Relaxed surfaces of Ti9O17 (P-1)

Miller indices refer to the conventional cell with roughly a = 5.5 Å, b = 7.1 Å, c = 14.7 Å, alpha = 96.6°, beta = 90.4°, gamma = 108.5°. A slab's termination, or an adsorbate's site, needn't be the most stable one. Unless it was free, the lattice is the bulk crystal's, which may come from another functional.

A (10-4) slab with H added as an adsorbate (HO102Ti54, net moment 1 μB), relaxed in r2SCAN+U with the first 49 atoms held:
157
Lattice="7.1381 0 0 -1.532 25.0703 0 0 0 24.0797" pbc="T T F"
O 5.327 3.979 6.199
O 6.57 6.709 6.18
O 4.152 1.293 6.365
O -0.279 11.093 6.519
O 1.424 23.646 6.515
O -0.914 18.236 6.746
O 0.243 20.955 6.686
O 3.048 10.035 6.85
O 4.374 12.634 6.865
O 5.128 15.462 6.875
O 5.33 8.909 7.024
O 1.819 7.324 7.146
Ti 5.07 10.882 7.12
O 4.068 6.283 7.158
O 2.885 3.554 7.336
O 0.643 4.547 7.289
Ti 5.89 5.326 7.26
Ti 4.742 2.748 7.401
Ti -0.106 7.887 7.432
Ti 3.578 8.176 7.392
Ti 1.335 10.792 7.381
Ti 3.548 0.059 7.481
O 1.686 0.843 7.485
O 6.584 1.849 7.462
Ti 2.366 5.451 7.549
Ti 1.171 2.739 7.712
O 3.677 17.837 7.745
O 4.882 20.529 7.739
Ti 0.806 22.435 7.655
O -1.048 23.219 7.662
O 3.847 24.226 7.663
Ti 5.462 17.043 7.832
Ti -0.419 19.711 7.778
Ti 7.108 0.04 7.895
Ti 4.448 14.138 7.872
O 2.633 21.531 7.865
O 2.613 15.154 7.953
O 1.429 18.842 8.037
Ti 4.375 22.415 8.09
Ti 0.931 14.152 8.155
Ti 3.187 19.715 8.192
O 1.632 12.341 8.251
O 0.215 16.148 8.34
Ti 1.952 17.027 8.311
O 0.726 9.499 8.444
O 5.341 4.134 8.745
O 6.525 6.781 8.703
O 6.184 13.628 8.715
O 4.124 1.424 8.9
O 5.082 10.945 8.908
O 1.341 23.799 9.073
O 3.651 8.268 9.158
O 2.398 5.51 9.32
O 5.99 18.382 9.287
O 0.052 21.058 9.263
O 1.193 2.794 9.51
O 4.848 15.736 9.48
O 0.004 0.135 9.694
O 3.699 13.293 9.794
O 4.428 22.462 9.874
O 3.313 19.714 9.977
O 1.253 14.261 10.131
Ti -0.578 15.198 10.147
O 2.314 16.972 10.056
Ti 5.563 12.389 10.238
O 2.525 10.535 10.341
Ti 4.349 9.725 10.404
O 0.243 11.551 10.449
Ti 2.005 12.375 10.469
Ti 3.136 15.127 10.463
Ti 3.044 6.956 10.611
O 1.246 7.774 10.584
O 6.116 8.866 10.561
Ti 4.162 1.576 10.735
O 4.855 6.131 10.72
Ti 0.745 9.688 10.676
O 5.956 2.365 10.847
O 3.622 3.431 10.813
Ti 1.812 4.246 10.783
Ti 5.386 4.292 10.811
O 0.026 5.076 10.753
Ti 6.639 6.974 10.785
Ti 0.58 1.572 10.949
Ti 1.38 23.941 10.887
O 2.38 0.751 10.963
O 3.153 24.747 11.014
Ti -1.022 18.531 11.113
Ti 0.095 21.234 11.059
O 1.895 22.047 11.148
O -0.394 23.099 11.233
Ti 4.943 23.96 11.16
Ti 3.653 21.246 11.315
Ti 2.691 18.436 11.39
O 0.85 19.387 11.434
O -0.218 16.669 11.474
O 5.931 13.898 11.565
O 4.835 11.228 11.707
O 5.506 20.387 11.687
O 3.668 8.452 11.858
O 2.432 5.666 12.072
O 4.382 17.903 12.061
O 1.218 2.944 12.231
O 2.083 12.605 12.282
O 3.252 15.296 12.28
O 0.029 0.322 12.406
O 0.798 9.766 12.506
O 4.214 22.721 12.623
O 6.664 7.078 12.66
O 5.438 4.369 12.81
O 3.076 19.988 12.823
O 4.259 1.747 12.88
O 1.394 24.119 13.115
Ti 0.113 16.627 13.225
O 1.845 17.54 13.22
Ti 6.071 13.904 13.36
Ti 1.199 19.493 13.427
O 0.433 21.241 13.357
Ti 4.882 11.231 13.498
O 0.665 14.823 13.503
O -0.598 18.48 13.518
Ti 3.695 8.519 13.631
O -0.547 12.112 13.722
Ti 3.78 16.586 13.731
Ti 4.777 19.475 13.687
Ti 2.47 5.808 13.838
Ti 1.366 11.264 13.775
O 4.359 13.124 13.823
Ti 2.522 13.931 13.796
O 5.552 15.812 13.812
O 5.466 9.377 13.859
Ti 1.273 3.092 14.025
Ti 0.065 8.435 13.999
O 3.216 10.354 13.973
Ti 3.756 0.639 14.142
O 4.212 6.666 14.084
O 1.966 7.686 14.066
Ti 0.078 0.379 14.203
O 0.75 4.949 14.225
Ti 6.02 5.789 14.165
Ti 0.778 22.825 14.171
Ti 4.862 3.198 14.33
O 2.996 3.962 14.284
O 1.832 1.21 14.446
O 6.723 2.249 14.442
Ti 4.188 22.729 14.416
O 3.937 24.712 14.548
O 4.073 18.188 14.694
O 4.87 21.008 14.685
O -0.916 23.592 14.717
O 3.006 15.43 14.825
O 1.855 12.729 14.887
O 2.388 22.53 15.023
O 6.654 7.228 15.181
O 0.675 9.914 15.166
O 4.219 1.818 15.407
O 5.447 4.551 15.37
H 1.266 9.681 15.889

A (10-4) slab with H added as an adsorbate (HO102Ti54, net moment 3 μB), relaxed in r2SCAN+U with the first 49 atoms held:
157
Lattice="7.1381 0 0 -1.532 25.0703 0 0 0 24.0797" pbc="T T F"
O 5.327 3.979 6.199
O 6.57 6.709 6.18
O 4.152 1.293 6.365
O -0.279 11.093 6.519
O 1.424 23.646 6.515
O -0.914 18.236 6.746
O 0.243 20.955 6.686
O 3.048 10.035 6.85
O 4.374 12.634 6.865
O 5.128 15.462 6.875
O 5.33 8.909 7.024
O 1.819 7.324 7.146
Ti 5.07 10.882 7.12
O 4.068 6.283 7.158
O 2.885 3.554 7.336
O 0.643 4.547 7.289
Ti 5.89 5.326 7.26
Ti 4.742 2.748 7.401
Ti -0.106 7.887 7.432
Ti 3.578 8.176 7.392
Ti 1.335 10.792 7.381
Ti 3.548 0.059 7.481
O 1.686 0.843 7.485
O 6.584 1.849 7.462
Ti 2.366 5.451 7.549
Ti 1.171 2.739 7.712
O 3.677 17.837 7.745
O 4.882 20.529 7.739
Ti 0.806 22.435 7.655
O -1.048 23.219 7.662
O 3.847 24.226 7.663
Ti 5.462 17.043 7.832
Ti -0.419 19.711 7.778
Ti 7.108 0.04 7.895
Ti 4.448 14.138 7.872
O 2.633 21.531 7.865
O 2.613 15.154 7.953
O 1.429 18.842 8.037
Ti 4.375 22.415 8.09
Ti 0.931 14.152 8.155
Ti 3.187 19.715 8.192
O 1.632 12.341 8.251
O 0.215 16.148 8.34
Ti 1.952 17.027 8.311
O 0.726 9.499 8.444
O 5.341 4.134 8.745
O 6.525 6.781 8.703
O 6.184 13.628 8.715
O 4.124 1.424 8.9
O 5.083 10.937 8.9
O 1.342 23.805 9.072
O 3.646 8.268 9.155
O 2.397 5.509 9.32
O 5.992 18.383 9.289
O 0.054 21.063 9.261
O 1.19 2.799 9.508
O 4.845 15.732 9.479
O 0.003 0.14 9.693
O 3.695 13.289 9.803
O 4.428 22.468 9.874
O 3.315 19.716 9.976
O 1.261 14.254 10.138
Ti -0.576 15.199 10.149
O 2.318 16.968 10.056
Ti 5.563 12.39 10.24
O 2.517 10.533 10.337
Ti 4.35 9.733 10.406
O 0.252 11.55 10.438
Ti 2.009 12.376 10.497
Ti 3.136 15.12 10.461
Ti 3.042 6.963 10.613
O 1.243 7.781 10.592
O 6.12 8.866 10.552
Ti 0.741 9.696 10.633
Ti 4.159 1.577 10.741
Ti 5.385 4.295 10.718
O 4.85 6.122 10.714
O 5.954 2.373 10.846
O 3.621 3.435 10.808
Ti 1.808 4.248 10.784
O 0.017 5.069 10.751
Ti 6.637 6.987 10.825
Ti 1.379 23.942 10.887
O 2.381 0.759 10.966
Ti 0.579 1.579 10.953
O 3.152 24.756 11.018
Ti -1.012 18.531 11.117
Ti 0.096 21.233 11.058
O 1.897 22.056 11.147
O -0.394 23.106 11.234
Ti 4.945 23.963 11.161
Ti 3.654 21.249 11.314
Ti 2.696 18.436 11.39
O 0.856 19.394 11.43
O -0.205 16.673 11.468
O 5.938 13.915 11.555
O 4.845 11.242 11.665
O 5.508 20.391 11.684
O 3.669 8.453 11.85
O 2.415 5.669 12.062
O 4.387 17.896 12.058
O 1.215 2.954 12.236
O 2.073 12.566 12.323
O 3.251 15.281 12.285
O 0.023 0.331 12.408
O 0.766 9.785 12.507
O 4.213 22.726 12.624
O 6.647 7.082 12.671
O 5.431 4.378 12.826
O 3.085 19.988 12.82
O 4.255 1.76 12.897
O 1.393 24.129 13.117
Ti 0.129 16.617 13.224
O 1.853 17.553 13.216
Ti 6.086 13.887 13.355
Ti 1.206 19.494 13.424
O 0.435 21.247 13.352
Ti 4.896 11.254 13.49
O 0.694 14.837 13.517
O -0.593 18.496 13.51
Ti 3.691 8.558 13.629
O -0.432 12.152 13.713
Ti 3.813 16.597 13.727
Ti 4.791 19.484 13.687
Ti 2.441 5.836 13.828
Ti 2.566 13.952 13.792
O 5.569 15.838 13.812
O 5.432 9.301 13.916
O 3.121 10.365 13.932
Ti 1.37 11.261 13.907
O 4.378 13.2 13.852
Ti 1.265 3.111 14.031
Ti 5.951 5.748 14.035
Ti 0.123 8.636 13.98
Ti 3.745 0.641 14.145
O 4.201 6.659 14.06
O 1.939 7.679 14.082
Ti 0.072 0.39 14.205
O 0.731 4.968 14.23
Ti 0.774 22.829 14.169
O 2.982 3.971 14.302
O 1.826 1.22 14.447
Ti 4.842 3.197 14.37
Ti 4.186 22.737 14.415
O 6.715 2.258 14.454
O 3.931 24.72 14.549
O 4.083 18.196 14.691
O 4.873 21.018 14.686
O -0.92 23.6 14.715
O 3.016 15.442 14.821
O 1.915 12.691 14.904
O 0.681 9.98 15.036
O 2.384 22.536 15.021
O 6.628 7.247 15.264
O 4.207 1.816 15.428
O 5.448 4.581 15.357
H 0.005 7.015 16.04

A (10-4) slab with H added as an adsorbate (HO102Ti54, net moment 1 μB), relaxed in r2SCAN+U with the first 49 atoms held:
157
Lattice="7.1381 0 0 -1.532 25.0703 0 0 0 24.0797" pbc="T T F"
O 5.327 3.979 6.199
O 6.57 6.709 6.18
O 4.152 1.293 6.365
O -0.279 11.093 6.519
O 1.424 23.646 6.515
O -0.914 18.236 6.746
O 0.243 20.955 6.686
O 3.048 10.035 6.85
O 4.374 12.634 6.865
O 5.128 15.462 6.875
O 5.33 8.909 7.024
O 1.819 7.324 7.146
Ti 5.07 10.882 7.12
O 4.068 6.283 7.158
O 2.885 3.554 7.336
O 0.643 4.547 7.289
Ti 5.89 5.326 7.26
Ti 4.742 2.748 7.401
Ti -0.106 7.887 7.432
Ti 3.578 8.176 7.392
Ti 1.335 10.792 7.381
Ti 3.548 0.059 7.481
O 1.686 0.843 7.485
O 6.584 1.849 7.462
Ti 2.366 5.451 7.549
Ti 1.171 2.739 7.712
O 3.677 17.837 7.745
O 4.882 20.529 7.739
Ti 0.806 22.435 7.655
O -1.048 23.219 7.662
O 3.847 24.226 7.663
Ti 5.462 17.043 7.832
Ti -0.419 19.711 7.778
Ti 7.108 0.04 7.895
Ti 4.448 14.138 7.872
O 2.633 21.531 7.865
O 2.613 15.154 7.953
O 1.429 18.842 8.037
Ti 4.375 22.415 8.09
Ti 0.931 14.152 8.155
Ti 3.187 19.715 8.192
O 1.632 12.341 8.251
O 0.215 16.148 8.34
Ti 1.952 17.027 8.311
O 0.726 9.499 8.444
O 5.341 4.134 8.745
O 6.525 6.781 8.703
O 6.184 13.628 8.715
O 4.124 1.424 8.9
O 5.081 10.946 8.908
O 1.347 23.807 9.069
O 3.645 8.269 9.156
O 2.4 5.514 9.316
O 5.986 18.383 9.292
O 0.06 21.064 9.251
O 1.186 2.793 9.506
O 4.833 15.712 9.475
O -0.006 0.119 9.694
O 3.684 13.276 9.813
O 4.432 22.474 9.876
O 3.313 19.723 9.975
O 1.255 14.245 10.143
O 2.328 16.959 10.055
Ti 5.564 12.402 10.238
Ti -0.577 15.218 10.151
O 2.518 10.527 10.338
Ti 4.348 9.727 10.4
O 0.241 11.538 10.434
O 6.118 8.865 10.547
Ti 1.997 12.375 10.497
Ti 3.128 15.11 10.466
Ti 3.044 6.953 10.611
O 1.243 7.775 10.594
Ti 0.742 9.687 10.619
Ti 4.162 1.563 10.741
Ti 5.386 4.276 10.713
O 4.852 6.119 10.715
O 5.952 2.37 10.849
O 3.628 3.433 10.811
Ti 1.813 4.244 10.781
O 0.017 5.072 10.758
Ti 6.633 6.976 10.819
Ti 1.381 23.921 10.887
O 2.383 0.753 10.972
Ti 0.583 1.546 10.955
O 3.163 24.751 11.021
Ti -0.991 18.53 11.122
Ti 0.098 21.206 11.059
O 1.911 22.058 11.143
O -0.391 23.111 11.232
Ti 4.956 23.951 11.165
Ti 3.663 21.253 11.315
O -0.205 16.695 11.431
Ti 2.714 18.425 11.389
O 0.86 19.375 11.413
O 5.919 13.909 11.548
O 4.84 11.226 11.7
O 5.505 20.387 11.669
O 3.682 8.445 11.859
O 2.428 5.668 12.073
O 4.405 17.88 12.052
O 1.215 2.946 12.237
O 2.036 12.528 12.33
O 3.215 15.226 12.297
O 0.015 0.307 12.419
O 0.771 9.77 12.494
O 4.227 22.726 12.621
O 6.636 7.091 12.674
O 5.43 4.377 12.831
O 3.096 19.979 12.801
O 4.257 1.755 12.908
O 1.401 24.122 13.122
Ti 0.083 16.57 13.24
O 1.91 17.54 13.186
O 0.453 21.234 13.336
Ti 6.073 13.972 13.353
Ti 1.219 19.448 13.413
Ti 4.882 11.259 13.487
O -0.607 18.538 13.5
Ti 3.702 8.53 13.626
O 0.689 14.713 13.602
O -0.501 12.075 13.706
Ti 3.732 16.605 13.729
Ti 4.806 19.462 13.684
Ti 2.453 5.817 13.832
O 4.366 13.088 13.831
Ti 2.518 13.941 13.801
O 5.497 15.779 13.828
O 5.434 9.38 13.887
O 3.171 10.387 13.893
Ti 1.325 11.273 13.886
Ti 1.265 3.09 14.023
Ti 5.973 5.725 14.027
Ti 0.153 8.623 13.963
Ti 3.747 0.626 14.145
O 4.205 6.671 14.069
O 1.954 7.691 14.061
Ti 0.071 0.369 14.216
O 0.735 4.967 14.219
Ti 0.782 22.806 14.162
O 2.982 3.971 14.307
O 1.825 1.214 14.446
Ti 4.844 3.181 14.382
Ti 4.194 22.717 14.421
O 6.715 2.254 14.458
O 3.932 24.715 14.561
O 4.083 18.18 14.695
O 4.878 21.011 14.682
O -0.916 23.589 14.715
O 2.993 15.407 14.833
O 1.904 12.639 14.914
O 0.708 9.951 15.025
O 2.393 22.522 15.02
O 6.626 7.26 15.238
O 4.203 1.81 15.435
O 5.451 4.58 15.359
H -0.167 7.122 16.122

A (10-4) slab with H added as an adsorbate (HO102Ti54, net moment 1 μB), relaxed in r2SCAN+U with the first 49 atoms held:
157
Lattice="7.1381 0 0 -1.532 25.0703 0 0 0 24.0797" pbc="T T F"
O 5.327 3.979 6.199
O 6.57 6.709 6.18
O 4.152 1.293 6.365
O -0.279 11.093 6.519
O 1.424 23.646 6.515
O -0.914 18.236 6.746
O 0.243 20.955 6.686
O 3.048 10.035 6.85
O 4.374 12.634 6.865
O 5.128 15.462 6.875
O 5.33 8.909 7.024
O 1.819 7.324 7.146
Ti 5.07 10.882 7.12
O 4.068 6.283 7.158
O 2.885 3.554 7.336
O 0.643 4.547 7.289
Ti 5.89 5.326 7.26
Ti 4.742 2.748 7.401
Ti -0.106 7.887 7.432
Ti 3.578 8.176 7.392
Ti 1.335 10.792 7.381
Ti 3.548 0.059 7.481
O 1.686 0.843 7.485
O 6.584 1.849 7.462
Ti 2.366 5.451 7.549
Ti 1.171 2.739 7.712
O 3.677 17.837 7.745
O 4.882 20.529 7.739
Ti 0.806 22.435 7.655
O -1.048 23.219 7.662
O 3.847 24.226 7.663
Ti 5.462 17.043 7.832
Ti -0.419 19.711 7.778
Ti 7.108 0.04 7.895
Ti 4.448 14.138 7.872
O 2.633 21.531 7.865
O 2.613 15.154 7.953
O 1.429 18.842 8.037
Ti 4.375 22.415 8.09
Ti 0.931 14.152 8.155
Ti 3.187 19.715 8.192
O 1.632 12.341 8.251
O 0.215 16.148 8.34
Ti 1.952 17.027 8.311
O 0.726 9.499 8.444
O 5.341 4.134 8.745
O 6.525 6.781 8.703
O 6.184 13.628 8.715
O 4.124 1.424 8.9
O 5.08 10.945 8.909
O 1.35 23.791 9.07
O 3.644 8.274 9.159
O 2.399 5.533 9.316
O 5.991 18.374 9.286
O 0.054 21.049 9.275
O 1.186 2.809 9.498
O 4.845 15.728 9.48
O 0.004 0.134 9.684
O 3.693 13.283 9.799
O 4.435 22.437 9.877
O 3.32 19.701 9.979
O 1.252 14.255 10.133
Ti -0.577 15.197 10.143
O 2.315 16.965 10.057
Ti 5.563 12.388 10.233
O 2.525 10.535 10.344
Ti 4.35 9.722 10.401
O 0.243 11.558 10.434
Ti 1.992 12.358 10.48
Ti 3.132 15.115 10.455
Ti 3.041 6.956 10.617
O 1.239 7.787 10.611
O 6.112 8.875 10.565
Ti 4.161 1.575 10.725
Ti 5.381 4.254 10.712
O 4.846 6.147 10.729
Ti 0.735 9.668 10.666
O 3.608 3.443 10.821
Ti 1.81 4.262 10.79
O 0.006 5.089 10.769
Ti 6.612 6.955 10.835
O 5.895 2.413 10.869
Ti 1.399 23.956 10.877
O 2.43 0.713 10.998
Ti 0.597 1.57 10.957
O 3.171 24.745 11.021
Ti -1.022 18.52 11.112
Ti 0.11 21.238 11.066
O 1.9 22.026 11.173
Ti 4.957 23.953 11.156
Ti 3.656 21.231 11.32
O -0.372 23.085 11.267
Ti 2.693 18.431 11.39
O 0.854 19.377 11.448
O -0.21 16.658 11.48
O 5.93 13.901 11.562
O 4.849 11.228 11.706
O 5.515 20.371 11.713
O 3.681 8.455 11.875
O 2.43 5.692 12.102
O 4.38 17.879 12.064
O 1.21 2.966 12.276
O 2.061 12.579 12.303
O 3.247 15.261 12.28
O 0.013 0.318 12.448
O 0.78 9.812 12.506
O 6.653 7.102 12.695
O 4.201 22.711 12.659
O 5.439 4.385 12.846
O 3.083 19.965 12.836
O 4.234 1.731 12.936
Ti 0.118 16.624 13.229
O 1.857 17.517 13.221
O 1.426 24.137 13.158
Ti 6.074 13.912 13.353
Ti 1.211 19.476 13.436
O 0.431 21.22 13.399
Ti 4.89 11.228 13.49
O 0.673 14.808 13.518
O -0.588 18.461 13.537
Ti 3.696 8.524 13.64
O -0.504 12.113 13.7
Ti 3.779 16.577 13.725
Ti 4.783 19.469 13.692
O 4.374 13.115 13.827
Ti 2.525 13.918 13.769
O 5.556 15.797 13.804
Ti 2.475 5.823 13.857
O 5.426 9.41 13.907
O 3.172 10.416 13.899
Ti 1.337 11.212 13.888
Ti 1.27 3.111 14.042
Ti 3.71 0.588 14.11
O 4.216 6.698 14.112
O 1.968 7.711 14.064
Ti 0.133 8.545 14.067
Ti 0.065 0.386 14.212
Ti 4.906 3.328 14.247
Ti 6.065 5.895 14.214
Ti 0.766 22.806 14.194
O 3.013 3.958 14.292
O 0.764 4.981 14.268
Ti 4.188 22.724 14.432
O 1.849 1.215 14.475
O 6.701 2.254 14.485
O 3.9 24.741 14.614
O 4.081 18.167 14.692
O 4.846 20.997 14.706
O -0.935 23.577 14.727
O 3.011 15.401 14.811
O 1.876 12.681 14.878
O 0.711 9.994 15.045
O 2.359 22.535 15.054
O 6.661 7.286 15.225
O 5.453 4.581 15.383
O 4.193 1.825 15.572
H 4.901 1.537 16.153

A (10-4) slab with H added as an adsorbate (HO102Ti54, net moment 1 μB), relaxed in r2SCAN+U with the first 49 atoms held:
157
Lattice="7.1381 0 0 -1.532 25.0703 0 0 0 24.0797" pbc="T T F"
O 5.327 3.979 6.199
O 6.57 6.709 6.18
O 4.152 1.293 6.365
O -0.279 11.093 6.519
O 1.424 23.646 6.515
O -0.914 18.236 6.746
O 0.243 20.955 6.686
O 3.048 10.035 6.85
O 4.374 12.634 6.865
O 5.128 15.462 6.875
O 5.33 8.909 7.024
O 1.819 7.324 7.146
Ti 5.07 10.882 7.12
O 4.068 6.283 7.158
O 2.885 3.554 7.336
O 0.643 4.547 7.289
Ti 5.89 5.326 7.26
Ti 4.742 2.748 7.401
Ti -0.106 7.887 7.432
Ti 3.578 8.176 7.392
Ti 1.335 10.792 7.381
Ti 3.548 0.059 7.481
O 1.686 0.843 7.485
O 6.584 1.849 7.462
Ti 2.366 5.451 7.549
Ti 1.171 2.739 7.712
O 3.677 17.837 7.745
O 4.882 20.529 7.739
Ti 0.806 22.435 7.655
O -1.048 23.219 7.662
O 3.847 24.226 7.663
Ti 5.462 17.043 7.832
Ti -0.419 19.711 7.778
Ti 7.108 0.04 7.895
Ti 4.448 14.138 7.872
O 2.633 21.531 7.865
O 2.613 15.154 7.953
O 1.429 18.842 8.037
Ti 4.375 22.415 8.09
Ti 0.931 14.152 8.155
Ti 3.187 19.715 8.192
O 1.632 12.341 8.251
O 0.215 16.148 8.34
Ti 1.952 17.027 8.311
O 0.726 9.499 8.444
O 5.341 4.134 8.745
O 6.525 6.781 8.703
O 6.184 13.628 8.715
O 4.124 1.424 8.9
O 5.082 10.945 8.908
O 1.338 23.799 9.07
O 3.649 8.27 9.157
O 2.402 5.513 9.318
O 5.988 18.377 9.289
O 0.05 21.056 9.269
O 1.187 2.79 9.508
O 4.846 15.729 9.479
O 0.007 0.138 9.691
O 3.696 13.285 9.799
O 4.426 22.456 9.874
O 3.311 19.712 9.976
O 1.253 14.256 10.131
Ti -0.578 15.198 10.143
O 2.314 16.964 10.055
Ti 5.565 12.388 10.233
O 2.529 10.538 10.338
Ti 4.351 9.721 10.401
O 0.246 11.558 10.432
Ti 2.001 12.367 10.481
Ti 3.133 15.117 10.457
Ti 3.039 6.953 10.613
O 1.248 7.786 10.598
O 6.119 8.872 10.557
Ti 4.152 1.575 10.734
Ti 5.39 4.295 10.74
O 4.856 6.129 10.717
Ti 0.741 9.686 10.663
O 5.952 2.371 10.839
O 3.627 3.431 10.817
Ti 1.813 4.242 10.791
O 0.021 5.08 10.755
Ti 6.637 6.976 10.826
Ti 1.374 23.943 10.883
O 2.38 0.756 10.958
Ti 0.564 1.567 10.968
O 3.143 24.747 11.013
Ti -1.027 18.521 11.116
Ti 0.089 21.233 11.067
O 1.888 22.052 11.161
O -0.393 23.098 11.248
Ti 4.94 23.972 11.163
Ti 3.649 21.247 11.32
Ti 2.689 18.432 11.382
O 0.846 19.381 11.431
O -0.213 16.659 11.474
O 5.93 13.901 11.561
O 4.851 11.226 11.702
O 5.497 20.374 11.696
O 3.687 8.446 11.859
O 4.368 17.873 12.049
O 2.438 5.668 12.075
O 1.205 2.926 12.232
O 2.064 12.579 12.3
O 3.243 15.258 12.28
O 0.014 0.337 12.377
O 0.788 9.814 12.497
O 4.203 22.729 12.63
O 6.664 7.108 12.673
O 5.454 4.38 12.807
O 3.07 19.97 12.817
O 4.265 1.73 12.908
O 1.39 24.163 13.128
Ti 0.113 16.626 13.226
O 1.846 17.526 13.213
O 0.403 21.222 13.344
Ti 6.075 13.909 13.353
Ti 1.196 19.491 13.422
Ti 4.893 11.221 13.489
O 0.671 14.81 13.518
O -0.601 18.464 13.51
Ti 3.703 8.505 13.631
O -0.501 12.112 13.695
Ti 3.777 16.586 13.724
Ti 4.77 19.483 13.687
Ti 2.482 5.793 13.843
O 4.376 13.115 13.826
Ti 2.529 13.926 13.772
O 5.552 15.799 13.801
O 5.433 9.408 13.895
O 3.177 10.414 13.893
Ti 1.349 11.215 13.888
Ti 1.274 3.049 14.047
O 1.974 7.707 14.048
Ti 3.744 0.58 14.103
O 4.223 6.697 14.081
Ti 0.149 8.545 14.061
Ti 0.098 0.409 14.215
Ti 4.924 3.326 14.24
O 0.771 4.986 14.245
Ti 6.099 5.888 14.198
Ti 0.737 22.811 14.162
O 3.024 3.961 14.274
Ti 4.183 22.754 14.421
O 1.921 1.255 14.508
O 6.702 2.345 14.516
O 3.848 24.703 14.62
O 4.073 18.168 14.686
O 4.821 20.989 14.691
O -0.952 23.503 14.73
O 3.007 15.405 14.81
O 1.879 12.681 14.878
O 0.718 9.994 15.04
O 2.341 22.515 15.004
O 6.669 7.287 15.211
O 5.442 4.609 15.358
O 4.24 1.845 15.553
H 4.98 1.569 16.099

A (10-4) slab with H added as an adsorbate (HO102Ti54, net moment 1 μB), relaxed in r2SCAN+U with the first 49 atoms held:
157
Lattice="7.1381 0 0 -1.532 25.0703 0 0 0 24.0797" pbc="T T F"
O 5.327 3.979 6.199
O 6.57 6.709 6.18
O 4.152 1.293 6.365
O -0.279 11.093 6.519
O 1.424 23.646 6.515
O -0.914 18.236 6.746
O 0.243 20.955 6.686
O 3.048 10.035 6.85
O 4.374 12.634 6.865
O 5.128 15.462 6.875
O 5.33 8.909 7.024
O 1.819 7.324 7.146
Ti 5.07 10.882 7.12
O 4.068 6.283 7.158
O 2.885 3.554 7.336
O 0.643 4.547 7.289
Ti 5.89 5.326 7.26
Ti 4.742 2.748 7.401
Ti -0.106 7.887 7.432
Ti 3.578 8.176 7.392
Ti 1.335 10.792 7.381
Ti 3.548 0.059 7.481
O 1.686 0.843 7.485
O 6.584 1.849 7.462
Ti 2.366 5.451 7.549
Ti 1.171 2.739 7.712
O 3.677 17.837 7.745
O 4.882 20.529 7.739
Ti 0.806 22.435 7.655
O -1.048 23.219 7.662
O 3.847 24.226 7.663
Ti 5.462 17.043 7.832
Ti -0.419 19.711 7.778
Ti 7.108 0.04 7.895
Ti 4.448 14.138 7.872
O 2.633 21.531 7.865
O 2.613 15.154 7.953
O 1.429 18.842 8.037
Ti 4.375 22.415 8.09
Ti 0.931 14.152 8.155
Ti 3.187 19.715 8.192
O 1.632 12.341 8.251
O 0.215 16.148 8.34
Ti 1.952 17.027 8.311
O 0.726 9.499 8.444
O 5.341 4.134 8.745
O 6.525 6.781 8.703
O 6.184 13.628 8.715
O 4.124 1.424 8.9
O 5.08 10.946 8.909
O 1.347 23.792 9.068
O 3.646 8.275 9.16
O 2.406 5.545 9.311
O 5.988 18.377 9.287
O 0.053 21.052 9.27
O 1.19 2.816 9.495
O 4.845 15.729 9.478
O 7.115 0.043 9.69
O 3.693 13.285 9.8
O 4.449 22.472 9.888
O 3.312 19.741 9.979
O 1.253 14.257 10.133
Ti -0.577 15.198 10.141
O 2.318 16.969 10.054
Ti 5.563 12.39 10.233
O 2.525 10.537 10.344
Ti 4.349 9.724 10.402
O 0.244 11.56 10.434
Ti 1.996 12.365 10.483
Ti 3.132 15.119 10.453
Ti 3.042 6.962 10.618
O 1.242 7.79 10.609
O 6.113 8.876 10.561
Ti 4.155 1.588 10.725
Ti 5.396 4.282 10.719
O 4.849 6.132 10.722
Ti 0.737 9.681 10.667
O 3.627 3.436 10.812
Ti 1.823 4.277 10.78
O 0.012 5.095 10.759
Ti 6.624 6.973 10.831
Ti 0.562 1.528 10.932
O 5.924 2.374 10.85
Ti 1.363 23.947 10.88
O 2.393 0.729 10.967
O 3.17 24.736 11.003
Ti -1.02 18.523 11.113
Ti 0.112 21.224 11.07
O 1.907 22.042 11.157
O -0.381 23.089 11.247
Ti 4.887 23.894 11.217
Ti 3.679 21.294 11.336
Ti 2.702 18.444 11.376
O 0.854 19.375 11.431
O -0.207 16.662 11.47
O 5.93 13.902 11.561
O 4.849 11.229 11.706
O 5.51 20.375 11.692
O 3.686 8.454 11.872
O 4.379 17.872 12.041
O 2.433 5.699 12.098
O 1.205 2.967 12.237
O 2.06 12.578 12.303
O 3.243 15.256 12.276
O 7.109 0.226 12.408
O 0.779 9.813 12.505
O 4.283 22.753 12.592
O 6.649 7.104 12.687
O 5.439 4.376 12.817
O 3.086 19.996 12.811
O 4.221 1.723 12.906
O 1.445 24.145 13.109
Ti 0.122 16.63 13.22
O 1.859 17.527 13.207
Ti 6.074 13.917 13.352
Ti 1.208 19.491 13.428
O 0.424 21.214 13.357
Ti 4.89 11.23 13.491
O 0.673 14.812 13.515
O -0.588 18.464 13.514
Ti 3.696 8.521 13.64
O -0.504 12.116 13.699
Ti 3.78 16.59 13.716
Ti 4.785 19.486 13.686
O 4.375 13.118 13.826
Ti 2.527 13.929 13.77
O 5.557 15.803 13.794
Ti 2.47 5.815 13.854
O 5.425 9.411 13.907
O 3.172 10.417 13.897
Ti 1.339 11.22 13.89
Ti 1.256 3.097 13.999
Ti 3.687 0.582 14.09
O 4.213 6.696 14.105
O 1.966 7.712 14.062
Ti 0.135 8.548 14.067
Ti 0.033 0.358 14.201
Ti 4.9 3.317 14.229
O 0.755 4.979 14.25
Ti 6.067 5.893 14.205
Ti 0.723 22.83 14.166
O 3.002 3.953 14.262
O 1.823 1.224 14.427
O 6.682 2.255 14.446
Ti 4.103 22.707 14.556
O 3.869 24.779 14.619
O 4.074 18.169 14.676
O 4.856 20.962 14.711
O -0.893 23.671 14.735
O 3.012 15.409 14.805
O 1.877 12.685 14.878
O 0.71 9.996 15.044
O 6.659 7.281 15.218
O 2.184 22.606 15.156
O 5.442 4.574 15.361
O 4.158 1.847 15.546
H 4.852 1.541 16.138
